Relaxed structures from a DFT study of Cu substituting for Al at the Σ3 (112)[1-10] symmetric tilt grain boundary in L12 Al3Sc

They can include metastable forms and reference structures, such as a clean host or a free molecule. Learned potentials proposed many of the starting structures, and made any amorphous part.

A periodic cell (Al179CuSc60), relaxed in r2SCAN with the first 40 atoms held:
240
Lattice="11.5587 7.0782 0 -11.5587 7.0782 0 0 0 25.6101" pbc="T T T"
Sc 0 2.244 0.125
Sc 0 9.322 0.125
Al -7.167 4.613 0.354
Al -4.392 4.613 0.354
Al 4.392 4.613 0.354
Al 7.167 4.613 0.354
Al -1.486 4.699 0.416
Al 1.485 4.699 0.416
Al -1.486 11.777 0.416
Al 1.485 11.777 0.416
Sc -2.957 2.21 0.86
Sc 2.957 2.21 0.86
Al -5.78 9.195 0.866
Al 5.779 9.195 0.866
Sc -2.957 9.288 0.86
Sc 2.957 9.288 0.86
Al -10.169 7.025 1.826
Al -1.39 7.025 1.826
Al 1.39 7.025 1.826
Al 10.169 7.025 1.826
Al -7.186 6.944 1.862
Al -4.374 6.944 1.862
Al 4.373 6.943 1.862
Al 7.185 6.943 1.862
Al -5.78 4.835 23.697
Sc -2.883 4.805 23.654
Sc 2.883 4.805 23.654
Al 5.779 4.835 23.697
Sc -2.883 11.883 23.654
Sc 2.883 11.883 23.654
Al 0 4.733 23.753
Al 0 11.811 23.753
Al -9.997 7.127 24.718
Al -1.562 7.127 24.718
Al 1.562 7.127 24.718
Al 9.997 7.127 24.718
Al -7.208 7.172 24.718
Al -4.351 7.172 24.718
Al 4.351 7.172 24.718
Al 7.208 7.172 24.718
Al -2.899 4.567 2.748
Al 2.902 4.565 2.746
Al -2.899 11.644 2.748
Al 2.902 11.645 2.748
Sc -5.779 4.558 2.78
Sc 0.001 4.611 2.779
Sc 5.78 4.558 2.778
Sc 0.001 11.689 2.78
Al -1.421 2.213 3.413
Al 1.426 2.216 3.418
Al -1.425 9.292 3.418
Al 1.423 9.293 3.414
Al -7.222 9.274 3.478
Al -4.334 9.275 3.48
Al 4.336 9.272 3.475
Al 7.224 9.273 3.476
Al 5.78 6.949 4.361
Sc -8.673 6.958 4.364
Al -5.778 6.955 4.361
Sc -2.883 6.959 4.366
Al 0.002 6.973 4.354
Sc 2.886 6.955 4.359
Sc 8.676 6.956 4.361
Al 0.001 14.051 4.355
Al -7.222 4.603 5.236
Al -4.332 4.603 5.234
Al -1.443 4.612 5.227
Al 1.449 4.608 5.227
Al 4.334 4.596 5.235
Al 7.23 4.595 5.233
Al -1.444 11.687 5.229
Al 1.447 11.689 5.226
Al -2.881 2.24 5.99
Sc 0 2.244 5.979
Al 2.89 2.241 6.008
Sc -5.778 9.303 6.015
Al -2.886 9.318 6.008
Sc 0.003 9.322 5.979
Al 2.885 9.319 5.992
Sc 5.781 9.299 6.003
Al -10.123 6.948 6.872
Al -7.23 6.949 6.877
Al -4.325 6.949 6.877
Al -1.432 6.95 6.872
Al 1.446 6.948 6.874
Al 4.329 6.931 6.872
Al 7.232 6.932 6.872
Al 10.117 6.949 6.875
Al 5.782 4.572 7.747
Al -5.777 4.571 7.761
Sc -2.895 4.594 7.772
Al 0.002 4.603 7.752
Sc 2.904 4.584 7.787
Sc -2.898 11.663 7.787
Al 0.004 11.681 7.753
Sc 2.901 11.672 7.772
Al -1.438 2.225 8.479
Al 1.429 2.226 8.474
Al -1.424 9.303 8.474
Al 1.443 9.304 8.479
Al 4.334 9.272 8.473
Al 7.227 9.272 8.474
Al -7.183 9.304 8.552
Al -4.373 9.303 8.553
Sc -5.778 6.928 9.344
Al -8.655 6.944 9.381
Al -2.9 6.945 9.381
Al 2.912 6.925 9.398
Sc 5.781 6.902 9.355
Al 8.651 6.926 9.399
Sc 0.006 6.967 9.408
Sc -0.002 14.046 9.409
Al -1.494 4.686 10.377
Al 1.5 4.685 10.385
Al -1.495 11.764 10.386
Al 1.5 11.763 10.377
Al 4.401 4.551 10.54
Al 7.164 4.554 10.542
Al -7.194 4.666 10.516
Al -4.359 4.669 10.517
Sc 2.83 2.249 10.844
Sc -2.891 2.261 10.848
Sc -2.826 9.329 10.844
Sc 2.895 9.337 10.848
Al -0.019 2.336 10.945
Cu -5.778 9.243 10.898
Al 5.78 9.296 10.894
Al 0.022 9.414 10.945
Al -10.006 7.022 11.913
Al -7.205 7.049 11.889
Al -1.55 7.02 11.912
Al 1.561 7.024 11.918
Al 4.353 6.952 11.917
Al 7.208 6.951 11.916
Al 10 7.023 11.918
Al -4.352 7.05 11.888
Sc 0.001 4.828 12.93
Sc 0.004 11.907 12.93
Al -7.127 9.597 13.056
Al -4.429 9.595 13.056
Al -1.492 2.377 13.219
Al 1.477 2.373 13.215
Al -1.472 9.45 13.214
Al 1.497 9.456 13.219
Al 7.162 9.549 13.153
Al 4.399 9.55 13.153
Al -5.779 4.995 13.626
Sc -2.96 4.879 13.655
Sc 2.955 4.865 13.661
Al 5.78 4.986 13.672
Sc -2.955 11.943 13.658
Sc 2.96 11.958 13.658
Al -10.174 7.135 14.627
Al -1.384 7.135 14.625
Al 1.391 7.134 14.63
Al 10.169 7.134 14.63
Al -7.186 7.247 14.636
Al -4.37 7.246 14.635
Al 4.375 7.223 14.664
Al 7.187 7.222 14.663
Al -2.904 2.519 15.544
Al 2.909 2.514 15.523
Sc -5.779 9.616 15.542
Al -2.909 9.593 15.521
Al 2.904 9.597 15.546
Sc -0.002 2.469 15.579
Sc 0.002 9.547 15.579
Sc 5.78 9.608 15.578
Al -1.424 4.866 16.209
Al 1.425 4.862 16.212
Al -1.424 11.939 16.212
Al 1.425 11.945 16.21
Al -7.218 4.896 16.261
Al -4.34 4.897 16.259
Al 4.335 4.886 16.271
Al 7.225 4.887 16.27
Sc -8.672 7.202 17.147
Al -5.779 7.211 17.139
Sc -2.887 7.204 17.145
Al 0.001 0.102 17.151
Al -0.002 7.18 17.151
Sc 2.883 7.2 17.16
Al 5.78 7.203 17.155
Sc 8.675 7.201 17.158
Al -1.445 2.466 18.023
Al 1.449 2.465 18.019
Al -1.45 9.544 18.018
Al 1.444 9.543 18.024
Al -7.224 9.557 18.014
Al -4.336 9.557 18.015
Al 4.333 9.555 18.029
Al 7.224 9.555 18.03
Al -2.883 4.834 18.785
Sc 0.001 4.828 18.778
Al 2.882 4.833 18.788
Sc 5.779 4.85 18.801
Sc -5.779 4.852 18.796
Al -2.883 11.91 18.788
Sc 0 11.906 18.777
Al 2.882 11.913 18.785
Al -10.118 7.197 19.668
Al -7.23 7.213 19.654
Al -4.329 7.213 19.654
Al -1.442 7.198 19.667
Al 1.438 7.195 19.671
Al 4.328 7.21 19.662
Al 7.23 7.211 19.661
Al 10.12 7.197 19.671
Al 0 2.466 20.549
Al -0.002 9.543 20.549
Al -5.78 9.571 20.546
Sc -2.894 2.475 20.566
Sc 2.894 2.475 20.564
Sc -2.896 9.553 20.563
Sc 2.892 9.553 20.566
Al 5.779 9.573 20.554
Al -1.433 4.84 21.28
Al 1.431 4.839 21.282
Al -7.229 4.866 21.273
Al -4.329 4.866 21.271
Al 4.33 4.864 21.276
Al 7.229 4.864 21.274
Al -1.432 11.916 21.282
Al 1.432 11.919 21.28
Sc -5.779 7.213 22.136
Sc 5.78 7.212 22.14
Sc 0 0.1 22.208
Al -8.656 7.206 22.187
Al -2.903 7.206 22.186
Sc -0.001 7.178 22.208
Al 2.902 7.206 22.189
Al 8.656 7.206 22.187
Al -1.494 2.385 23.177
Al 1.493 2.385 23.176
Al -1.494 9.463 23.176
Al 1.492 9.463 23.177
Al -7.2 9.495 23.286
Al -4.36 9.497 23.285
Al 4.358 9.495 23.288
Al 7.198 9.497 23.286

A periodic cell (Al179CuSc60), relaxed in r2SCAN with the first 40 atoms held:
240
Lattice="11.5587 7.0782 0 -11.5587 7.0782 0 0 0 25.6101" pbc="T T T"
Sc 0 2.244 0.125
Sc 0 9.322 0.125
Al -7.167 4.613 0.354
Al -4.392 4.613 0.354
Al 4.392 4.613 0.354
Al 7.167 4.613 0.354
Al -1.486 4.699 0.416
Al 1.485 4.699 0.416
Al -1.486 11.777 0.416
Al 1.485 11.777 0.416
Sc -2.957 2.21 0.86
Sc 2.957 2.21 0.86
Al -5.78 9.195 0.866
Al 5.779 9.195 0.866
Sc -2.957 9.288 0.86
Sc 2.957 9.288 0.86
Al -10.169 7.025 1.826
Al -1.39 7.025 1.826
Al 1.39 7.025 1.826
Al 10.169 7.025 1.826
Al -7.186 6.944 1.862
Al -4.374 6.944 1.862
Al 4.373 6.943 1.862
Al 7.185 6.943 1.862
Al -5.78 4.835 23.697
Sc -2.883 4.805 23.654
Sc 2.883 4.805 23.654
Al 5.779 4.835 23.697
Sc -2.883 11.883 23.654
Sc 2.883 11.883 23.654
Al 0 4.733 23.753
Al 0 11.811 23.753
Al -9.997 7.127 24.718
Al -1.562 7.127 24.718
Al 1.562 7.127 24.718
Al 9.997 7.127 24.718
Al -7.208 7.172 24.718
Al -4.351 7.172 24.718
Al 4.351 7.172 24.718
Al 7.208 7.172 24.718
Al -2.899 4.572 2.748
Al 2.903 4.57 2.745
Al -2.898 11.649 2.745
Al 2.903 11.65 2.747
Sc -5.778 4.564 2.781
Sc 0.002 4.616 2.781
Sc 5.781 4.562 2.778
Sc 0.003 11.694 2.779
Al -1.421 2.22 3.412
Al 1.426 2.22 3.413
Al -1.422 9.297 3.413
Al 1.425 9.299 3.413
Al -7.221 9.278 3.475
Al -4.333 9.279 3.477
Al 4.338 9.278 3.472
Al 7.226 9.28 3.474
Sc -8.671 6.965 4.362
Al -5.777 6.961 4.362
Sc -2.882 6.967 4.364
Al 0.002 6.981 4.354
Sc 2.886 6.964 4.358
Al 5.781 6.961 4.355
Sc 8.678 6.966 4.358
Al 0.004 14.06 4.353
Al -7.219 4.613 5.237
Al -4.329 4.613 5.236
Al -1.442 4.621 5.229
Al 1.449 4.619 5.225
Al 4.336 4.608 5.23
Al 7.231 4.609 5.227
Al -1.439 11.698 5.224
Al 1.45 11.697 5.225
Al -2.877 2.254 5.989
Sc 0.005 2.255 5.981
Al 2.889 2.251 5.999
Sc -5.774 9.314 6.009
Al -2.878 9.33 5.996
Sc 0.002 9.333 5.981
Al 2.885 9.331 5.99
Sc 5.782 9.315 6.002
Al -10.113 6.964 6.873
Al -7.226 6.955 6.874
Al -4.323 6.955 6.877
Al -1.436 6.966 6.877
Al 1.444 6.964 6.871
Al 4.33 6.952 6.859
Al 7.236 6.955 6.858
Al 10.125 6.967 6.869
Al 5.786 4.592 7.749
Al 0.007 11.694 7.749
Al -5.775 4.593 7.767
Sc -2.891 4.611 7.779
Al 0.005 4.615 7.753
Sc 2.9 4.606 7.766
Sc -2.887 11.688 7.76
Sc 2.899 11.685 7.772
Al -1.426 2.243 8.482
Al 1.443 2.242 8.489
Al -7.21 9.306 8.498
Al -4.325 9.309 8.498
Al -1.428 9.322 8.49
Al 1.435 9.32 8.482
Al 4.333 9.296 8.473
Al 7.231 9.298 8.474
Sc 5.781 6.948 9.332
Al 2.908 6.946 9.388
Al -8.647 6.954 9.396
Sc -5.772 6.962 9.363
Al -2.898 6.963 9.404
Sc 0.007 6.978 9.408
Al 8.66 6.954 9.38
Sc 0.006 14.058 9.405
Al -1.489 4.695 10.38
Al 1.502 4.689 10.374
Al -1.483 11.772 10.362
Al 1.499 11.768 10.377
Al 4.371 4.648 10.466
Al -7.193 4.661 10.504
Al -4.355 4.69 10.548
Al 7.206 4.662 10.453
Sc -2.882 2.274 10.848
Sc 2.901 2.271 10.869
Sc 2.889 9.344 10.85
Al 5.782 9.315 10.894
Sc -2.868 9.369 10.877
Al 0.006 2.341 10.952
Al -5.721 9.348 10.977
Al 0.005 9.419 10.954
Al -10.001 7.022 11.916
Al -7.21 6.991 11.921
Al -1.548 7.022 11.916
Al 1.566 7.022 11.914
Al 4.36 6.965 11.917
Al 7.207 6.967 11.909
Al 10 7.024 11.905
Al -4.345 7.067 11.942
Sc 0.009 4.819 12.93
Sc -0.012 11.892 12.927
Al -1.485 2.367 13.219
Al 1.488 2.362 13.227
Al -1.491 9.422 13.229
Al 1.486 9.446 13.222
Al -7.121 9.521 13.178
Cu -4.393 9.491 13.198
Al 4.399 9.539 13.156
Al 7.162 9.541 13.154
Al -5.779 4.982 13.643
Sc -2.982 11.899 13.603
Sc 2.965 4.844 13.659
Sc -2.96 4.877 13.652
Al 5.785 4.891 13.666
Sc 2.955 11.94 13.663
Al -10.177 7.12 14.631
Al -1.37 7.116 14.63
Al 1.4 7.117 14.629
Al 10.158 7.108 14.616
Al 7.183 7.188 14.647
Al -4.363 7.275 14.625
Al -7.183 7.211 14.67
Al 4.38 7.194 14.658
Al -2.906 2.504 15.542
Al -2.937 9.572 15.477
Al 2.904 9.575 15.545
Sc -0.006 2.45 15.583
Al 2.899 2.499 15.552
Sc 0.004 9.524 15.585
Sc -5.79 9.592 15.599
Sc 5.78 9.589 15.577
Al 1.422 4.849 16.211
Al -1.426 4.851 16.208
Al -1.438 11.912 16.188
Al 1.418 11.926 16.208
Al -7.226 4.87 16.272
Al -4.343 4.89 16.254
Al 4.334 4.869 16.277
Al 7.226 4.865 16.26
Al -0.007 0.083 17.147
Sc -2.887 7.192 17.142
Sc -8.679 7.183 17.16
Al -5.779 7.193 17.152
Al -0.001 7.165 17.154
Sc 2.885 7.184 17.16
Al 5.78 7.186 17.152
Sc 8.671 7.185 17.154
Al 1.44 2.449 18.026
Al -1.449 2.451 18.023
Al -7.233 9.542 18.034
Al -4.333 9.543 18.022
Al -1.454 9.531 18.012
Al 1.444 9.528 18.025
Al 4.331 9.541 18.028
Al 7.223 9.543 18.026
Sc -5.781 4.84 18.797
Al -2.884 4.824 18.783
Sc -0.002 4.816 18.779
Al 2.879 4.821 18.792
Sc 5.779 4.838 18.801
Al -2.885 11.899 18.785
Sc -0.005 11.891 18.771
Al 2.878 11.898 18.789
Al -10.124 7.184 19.672
Al -7.234 7.199 19.662
Al -4.327 7.202 19.658
Al -1.442 7.188 19.667
Al 1.438 7.185 19.672
Al 4.328 7.2 19.662
Al 7.229 7.201 19.66
Al 10.116 7.185 19.668
Al -0.003 9.534 20.546
Sc -2.895 2.467 20.564
Al -0.003 2.457 20.551
Sc 2.89 2.467 20.567
Sc -2.896 9.546 20.561
Sc 2.891 9.544 20.566
Al -5.781 9.564 20.554
Al 5.778 9.564 20.552
Al -1.435 4.834 21.28
Al 1.43 4.833 21.283
Al -7.23 4.857 21.275
Al -4.329 4.859 21.272
Al 4.329 4.858 21.277
Al 7.229 4.858 21.274
Al -1.433 11.909 21.28
Al 1.429 11.91 21.281
Sc -5.78 7.206 22.139
Sc 5.779 7.207 22.14
Sc -0.002 0.095 22.209
Al -8.658 7.201 22.188
Al -2.904 7.202 22.185
Sc -0.001 7.174 22.209
Al 2.902 7.202 22.189
Al 8.655 7.201 22.186
Al -1.495 2.382 23.176
Al 1.492 2.382 23.177
Al -1.494 9.461 23.174
Al 1.492 9.461 23.176
Al -7.201 9.494 23.285
Al -4.361 9.495 23.282
Al 4.357 9.494 23.286
Al 7.198 9.495 23.284

A periodic cell (Al179CuSc60), relaxed in r2SCAN with the first 40 atoms held:
240
Lattice="11.5587 7.0782 0 -11.5587 7.0782 0 0 0 25.6101" pbc="T T T"
Sc 0 2.244 0.125
Sc 0 9.322 0.125
Al -7.167 4.613 0.354
Al -4.392 4.613 0.354
Al 4.392 4.613 0.354
Al 7.167 4.613 0.354
Al -1.486 4.699 0.416
Al 1.485 4.699 0.416
Al -1.486 11.777 0.416
Al 1.485 11.777 0.416
Sc -2.957 2.21 0.86
Sc 2.957 2.21 0.86
Al -5.78 9.195 0.866
Al 5.779 9.195 0.866
Sc -2.957 9.288 0.86
Sc 2.957 9.288 0.86
Al -10.169 7.025 1.826
Al -1.39 7.025 1.826
Al 1.39 7.025 1.826
Al 10.169 7.025 1.826
Al -7.186 6.944 1.862
Al -4.374 6.944 1.862
Al 4.373 6.943 1.862
Al 7.185 6.943 1.862
Al -5.78 4.835 23.697
Sc -2.883 4.805 23.654
Sc 2.883 4.805 23.654
Al 5.779 4.835 23.697
Sc -2.883 11.883 23.654
Sc 2.883 11.883 23.654
Al 0 4.733 23.753
Al 0 11.811 23.753
Al -9.997 7.127 24.718
Al -1.562 7.127 24.718
Al 1.562 7.127 24.718
Al 9.997 7.127 24.718
Al -7.208 7.172 24.718
Al -4.351 7.172 24.718
Al 4.351 7.172 24.718
Al 7.208 7.172 24.718
Al -2.9 4.57 2.748
Al 2.9 4.568 2.747
Al -2.9 11.648 2.746
Al 2.901 11.647 2.747
Sc -5.78 4.561 2.78
Sc 0 4.615 2.781
Sc 5.779 4.561 2.779
Sc 0 11.692 2.78
Al -1.424 2.218 3.412
Al 1.422 2.218 3.413
Al -1.424 9.296 3.415
Al 1.422 9.297 3.416
Al -7.223 9.276 3.474
Al -4.335 9.277 3.476
Al 4.334 9.276 3.474
Al 7.223 9.278 3.475
Sc -8.675 6.961 4.359
Al -5.78 6.958 4.36
Sc -2.884 6.964 4.364
Al -0.001 6.98 4.357
Sc 2.883 6.961 4.359
Al 5.779 6.958 4.357
Sc 8.675 6.963 4.36
Al 0 14.057 4.354
Al -7.227 4.605 5.234
Al -4.333 4.608 5.233
Al -1.444 4.62 5.23
Al 1.443 4.619 5.228
Al 4.332 4.605 5.231
Al 7.226 4.606 5.23
Al -1.445 11.695 5.226
Al 1.445 11.693 5.227
Al -2.882 2.25 5.991
Al 2.881 2.249 5.992
Sc -0.001 2.253 5.98
Sc -5.78 9.309 6.006
Al -2.882 9.327 5.998
Sc -0.004 9.331 5.987
Al 2.878 9.326 5.997
Sc 5.778 9.309 6.003
Al -7.234 6.945 6.867
Al -4.329 6.948 6.87
Al 4.325 6.947 6.862
Al 7.232 6.948 6.862
Al -10.12 6.958 6.873
Al -1.44 6.965 6.883
Al 1.436 6.963 6.878
Al 10.118 6.962 6.872
Al -5.781 4.583 7.759
Sc -2.894 4.606 7.777
Al -0.001 4.615 7.761
Sc 2.892 4.601 7.767
Al 5.778 4.583 7.756
Sc -2.893 11.682 7.771
Al -0.002 11.691 7.752
Sc 2.889 11.677 7.778
Al -1.432 2.237 8.48
Al 1.432 2.237 8.482
Al -7.233 9.289 8.477
Al -4.332 9.295 8.485
Al -1.431 9.324 8.505
Al 1.417 9.322 8.501
Al 4.326 9.29 8.475
Al 7.227 9.293 8.475
Sc -5.784 6.942 9.346
Sc 5.777 6.943 9.337
Al -8.661 6.938 9.4
Al 2.899 6.946 9.388
Al 8.656 6.947 9.387
Al -2.902 6.957 9.401
Sc -0.002 6.985 9.427
Sc -0.001 14.052 9.406
Al -1.507 4.715 10.407
Al 1.493 4.69 10.38
Al 1.471 11.745 10.392
Al -1.488 11.758 10.384
Al -7.207 4.652 10.498
Al -4.365 4.657 10.497
Al 4.357 4.651 10.477
Al 7.195 4.659 10.481
Sc -2.881 2.271 10.848
Al -0.003 2.342 10.948
Sc 2.879 2.262 10.855
Al -5.781 9.317 10.9
Sc 2.879 9.336 10.854
Al 5.778 9.313 10.894
Sc -2.891 9.356 10.872
Al -0.05 9.408 11.057
Al -10.011 7.008 11.922
Al -7.212 6.978 11.921
Al -4.346 6.983 11.918
Al 1.568 7.019 11.919
Al 4.356 6.974 11.916
Al 7.208 6.983 11.909
Al 10.002 7.019 11.912
Al -1.533 7.083 11.94
Sc 0.003 4.83 12.937
Sc -0.031 11.88 12.973
Al -1.484 2.372 13.219
Al 1.481 2.366 13.222
Cu -1.495 9.428 13.217
Al 1.49 9.436 13.23
Al -7.163 9.535 13.163
Al -4.378 9.519 13.163
Al 4.391 9.538 13.158
Al 7.17 9.542 13.157
Sc -2.954 11.939 13.618
Sc -2.955 4.871 13.653
Sc 2.956 4.86 13.665
Al -5.782 4.957 13.659
Al 5.781 4.954 13.658
Sc 2.948 11.932 13.667
Al -10.172 7.123 14.636
Al 1.384 7.122 14.633
Al 10.168 7.123 14.628
Al -1.407 7.203 14.592
Al -7.19 7.206 14.666
Al -4.386 7.203 14.662
Al 4.378 7.208 14.664
Al 7.19 7.203 14.658
Al -2.845 9.568 15.43
Al -2.897 2.511 15.548
Al 2.901 2.502 15.548
Sc -0.001 2.461 15.583
Sc 0.02 9.544 15.569
Sc -5.773 9.586 15.58
Al 2.909 9.581 15.551
Sc 5.786 9.59 15.581
Al -1.409 4.883 16.183
Al 1.43 4.854 16.214
Al -1.424 11.925 16.194
Al 1.428 11.932 16.219
Al -7.221 4.872 16.276
Al -4.332 4.877 16.27
Al 4.343 4.873 16.27
Al 7.244 4.86 16.257
Sc -2.879 7.202 17.137
Al 0.002 7.18 17.144
Al -0.001 0.091 17.152
Sc -8.674 7.188 17.163
Al -5.775 7.194 17.156
Sc 2.888 7.186 17.159
Al 5.786 7.188 17.152
Sc 8.677 7.19 17.158
Al -1.444 2.46 18.024
Al 1.445 2.456 18.026
Al -7.223 9.544 18.029
Al -4.318 9.548 18.012
Al -1.444 9.543 17.999
Al 1.448 9.536 18.02
Al 4.336 9.543 18.03
Al 7.227 9.545 18.031
Sc -5.778 4.841 18.802
Al -2.879 4.828 18.78
Sc 0.002 4.824 18.774
Al 2.885 4.824 18.789
Sc 5.787 4.838 18.794
Al -2.877 11.903 18.787
Sc 0.001 11.9 18.778
Al 2.883 11.901 18.792
Al -10.119 7.189 19.674
Al -7.229 7.202 19.663
Al -4.322 7.205 19.656
Al -1.438 7.194 19.662
Al 1.441 7.189 19.668
Al 4.332 7.201 19.662
Al 7.234 7.202 19.661
Al 10.121 7.191 19.67
Al 0.001 9.538 20.545
Al -5.775 9.564 20.545
Sc -2.892 2.47 20.565
Al 0.001 2.462 20.552
Sc 2.895 2.469 20.567
Sc -2.89 9.549 20.557
Sc 2.894 9.546 20.565
Al 5.781 9.566 20.554
Al -1.432 4.837 21.279
Al 1.433 4.836 21.28
Al -7.227 4.858 21.277
Al -4.326 4.862 21.271
Al 4.333 4.858 21.275
Al 7.232 4.858 21.272
Al -1.431 11.912 21.282
Al 1.433 11.913 21.282
Sc -5.777 7.208 22.139
Sc 5.782 7.207 22.14
Sc 0.001 0.097 22.21
Al -8.655 7.203 22.189
Al -2.901 7.204 22.184
Sc 0.001 7.176 22.206
Al 2.904 7.202 22.187
Al 8.657 7.203 22.186
Al -1.493 2.383 23.176
Al 1.492 2.384 23.176
Al -1.492 9.463 23.172
Al 1.492 9.462 23.174
Al -7.199 9.494 23.286
Al -4.359 9.496 23.278
Al 4.358 9.494 23.284
Al 7.2 9.495 23.285
